Relaxed point defects in ZrSiO4 (I41/amd)

Each is one defect in a periodic cell, named by the atoms that it adds and removes. Nearby atoms may have rearranged, and its site needn't be the most stable one. Unless it was free, the lattice is the bulk crystal's, which may come from another functional.

B in place of one Si atom (BO168Si41Zr42, charge +2, atomic moments summing to 0.9 μB), loosely relaxed in r2SCAN:
252
Lattice="-13.2472 0 5.9887 -6.6236 -13.2472 0 3.3118 3.3118 14.9718" pbc="T T T"
O -4.547 -8.282 0.322
Si -3.312 -4.967 0.748
O -6.623 -12.343 1.29
O -6.622 -10.826 1.311
O -9.895 -12.807 1.82
O -3.327 -6.19 1.818
O -3.297 -3.745 1.82
Zr -3.322 -1.651 2.247
Si -6.623 -4.925 2.254
B -6.624 -11.579 2.629
O -7.822 -8.335 2.635
O -5.425 -8.335 2.636
O -1.199 -1.602 2.637
O -5.404 -1.649 2.676
O -12.006 -11.59 3.319
O -7.845 -4.954 3.316
O -5.401 -4.95 3.314
O -7.777 -11.59 3.38
O -5.472 -11.592 3.381
Zr -9.909 -11.59 3.743
Si -6.624 -8.304 3.744
Zr -9.936 -4.968 3.745
Zr -3.312 -4.966 3.743
Si -6.626 -1.655 3.747
O -9.922 -9.501 4.166
O -9.922 -7.066 4.161
O -3.328 -7.065 4.159
O -9.939 -2.876 4.173
O -3.296 -2.869 4.161
O -3.299 -0.433 4.166
O -13.252 -9.514 4.817
O -6.624 -9.498 4.839
O -13.252 -7.08 4.812
O -6.624 -7.06 4.786
O -6.628 -2.877 4.816
O -6.627 -0.438 4.821
O -0.001 -0.438 4.84
Si -9.932 -8.281 5.241
Zr -13.249 -5.014 5.223
Zr -6.625 -4.967 5.242
Si -9.94 -1.654 5.243
Si -3.307 -1.653 5.241
Zr -13.246 -11.601 5.25
Zr -6.625 -11.592 5.295
O -17.803 -11.588 5.64
O -15.358 -11.594 5.67
O -11.161 -11.591 5.665
O -8.724 -11.589 5.68
O -11.161 -4.975 5.665
O -8.719 -4.969 5.664
O -4.531 -4.962 5.66
O -2.093 -4.964 5.66
O -15.349 -8.288 6.32
O -11.156 -8.284 6.308
O -8.714 -8.278 6.316
O -4.534 -8.279 6.311
O -11.17 -1.654 6.311
O -8.725 -1.653 6.321
O -4.531 -1.656 6.308
O -2.09 -1.655 6.316
Si -16.592 -11.592 6.732
Si -9.948 -11.59 6.745
Zr -13.246 -8.303 6.738
Zr -6.625 -8.278 6.744
Si -9.939 -4.969 6.737
Si -3.312 -4.963 6.736
Zr -13.246 -1.795 6.747
Zr -6.623 -1.66 6.739
O -13.257 -10.381 7.167
O -6.621 -10.369 7.19
O -13.25 -6.211 7.156
O -6.619 -6.187 7.157
O -13.247 -3.783 7.165
O -6.623 -3.75 7.163
O -6.633 0.429 7.167
O 0.002 0.433 7.189
O -16.598 -10.375 7.808
O -9.945 -10.37 7.818
O -9.935 -6.188 7.811
O -3.312 -6.184 7.805
O -9.95 -3.744 7.806
O -3.312 -3.745 7.812
O -9.976 0.438 7.808
O -3.322 0.437 7.816
Si -13.264 -11.6 8.242
Zr -16.548 -8.284 8.233
Zr -9.935 -8.28 8.238
Zr -3.31 -8.28 8.219
Si -13.247 -5.013 8.243
Si -6.621 -4.97 8.236
Zr -9.924 -1.653 8.235
Zr -3.312 -1.652 8.237
Si 0 1.656 8.259
O -12.049 -1.602 8.625
O -14.469 -8.289 8.663
O -12.029 -8.285 8.658
O -7.843 -8.275 8.663
O -5.402 -8.275 8.661
O -7.845 -1.657 8.665
O -5.404 -1.66 8.659
O -1.221 -1.658 8.666
O -14.491 -11.596 9.306
O -12.043 -11.595 9.313
O -14.47 -4.985 9.302
O -12.026 -4.982 9.305
O -7.842 -4.968 9.306
O -5.402 -4.97 9.313
O -1.223 1.655 9.323
O 1.223 1.655 9.329
Zr -16.587 -11.593 9.731
Zr -9.944 -11.588 9.734
Si -13.246 -8.284 9.735
Si -6.622 -8.278 9.733
Zr -9.931 -4.969 9.73
Zr -3.312 -4.964 9.735
Si -6.621 -1.657 9.735
Si 0 -1.656 9.738
Si -13.247 -1.631 9.733
O -3.308 -7.054 10.137
O -16.572 -9.502 10.153
O -9.936 -9.496 10.161
O -9.935 -7.057 10.159
O -9.951 -2.871 10.15
O -3.314 -2.879 10.167
O -9.949 -0.435 10.155
O -3.315 -0.434 10.156
O -13.247 -9.5 10.809
O -6.622 -9.496 10.809
O -13.246 -7.059 10.803
O -6.622 -7.059 10.808
O -13.248 -2.875 10.776
O -6.618 -2.877 10.808
O -6.624 -0.437 10.807
O 0.005 -0.436 10.813
Si -16.563 -8.281 11.225
Si -9.938 -8.276 11.232
Si -3.308 -8.278 11.189
Zr -13.246 -4.969 11.23
Zr -6.623 -4.967 11.233
Si -9.941 -1.655 11.23
Si -3.313 -1.651 11.228
Zr -6.632 1.655 11.232
Zr -0.002 1.657 11.24
O -17.774 -11.596 11.667
O -15.34 -11.595 11.652
O -11.154 -4.964 11.653
O -8.714 -4.963 11.653
O -4.53 -4.99 11.679
O -2.093 -4.989 11.68
O -4.535 1.667 11.656
O -2.092 1.668 11.658
O 2.094 1.68 11.686
O -15.341 -8.278 12.294
O -11.155 -8.273 12.306
O -8.717 -8.274 12.307
O -4.518 -8.278 12.279
O -11.158 -1.657 12.305
O -8.718 -1.656 12.298
O -4.531 -1.643 12.305
O -2.095 -1.643 12.304
Zr -13.245 -8.28 12.729
Zr -6.639 -8.277 12.72
Si -9.934 -4.963 12.725
Zr -13.248 -1.658 12.735
Zr -6.627 -1.653 12.728
Zr -0.001 -1.656 12.729
Si -9.928 1.652 12.733
Si -3.314 1.677 12.724
Si -3.311 -4.97 12.751
O -13.252 -3.747 13.146
O -13.254 -10.37 13.157
O -6.619 -10.366 13.159
O -13.252 -6.185 13.151
O -6.62 -6.189 13.156
O -6.618 -3.746 13.155
O -6.628 0.437 13.156
O 0.002 0.438 13.159
O -16.554 -10.374 13.802
O -9.933 -10.356 13.803
O -9.931 -6.183 13.799
O -9.932 -3.744 13.798
O -3.311 -3.728 13.805
O -9.929 0.435 13.809
O -3.311 0.458 13.798
O -3.311 -6.167 13.88
Zr -3.309 -8.278 14.104
Zr -9.929 -8.269 14.231
Si -13.251 -4.965 14.224
Si -6.618 -4.967 14.225
Zr -9.935 -1.655 14.227
Zr -3.312 -1.609 14.205
Si -6.627 1.657 14.229
Si 0.005 1.659 14.228
O -14.464 -8.278 14.647
O -5.375 -8.275 14.625
O -7.841 -1.658 14.65
O -1.224 -1.65 14.65
O -12.021 -8.276 14.651
O -7.82 -8.276 14.654
O -12.026 -1.66 14.655
O -5.397 -1.649 14.652
O -14.469 -4.963 15.302
O -12.028 -4.964 15.294
O -7.833 -4.97 15.303
O -5.388 -4.968 15.293
O -7.843 1.654 15.309
O -5.404 1.66 15.298
O -1.211 1.665 15.305
O 1.235 1.657 15.296
Si -13.243 -8.278 15.719
Si -6.587 -8.278 15.716
Zr -9.937 -4.966 15.716
Zr -3.312 -4.83 15.727
Si -6.62 -1.655 15.722
Zr -9.934 1.654 15.732
Zr -3.314 1.678 15.721
O -16.556 -9.502 16.128
O -9.925 -9.491 16.149
O -9.925 -7.055 16.148
O -9.933 -2.878 16.144
O -3.311 -2.842 16.147
O -3.309 -0.413 16.14
O -9.934 -0.433 16.159
O -13.243 -9.497 16.796
O -13.244 -7.06 16.795
O -6.583 -7.061 16.793
O -13.252 -2.876 16.801
O -6.608 -2.879 16.791
O -6.629 -0.437 16.799
Si -9.917 -8.273 17.223
Zr -13.248 -4.967 17.221
Zr -6.634 -4.971 17.218
Si -9.935 -1.662 17.218
Zr -6.623 1.657 17.223
O -11.157 -4.978 17.64
O -8.716 -4.979 17.644
O -4.532 1.661 17.644
O -8.716 1.679 17.673
O -15.345 -8.279 18.267
O -11.14 -8.279 18.295
O -11.153 -1.669 18.293
O -8.716 -1.673 18.292
Zr -13.224 -8.279 18.708
Si -9.939 -4.988 18.712
Si -9.934 1.661 18.744
O -13.25 -6.192 19.143
O -13.25 -3.749 19.145
O -6.626 2.879 19.145
O -9.934 0.416 19.796
O -9.934 2.856 19.873
Si -13.252 -4.971 20.214
O -12.024 -1.66 20.639
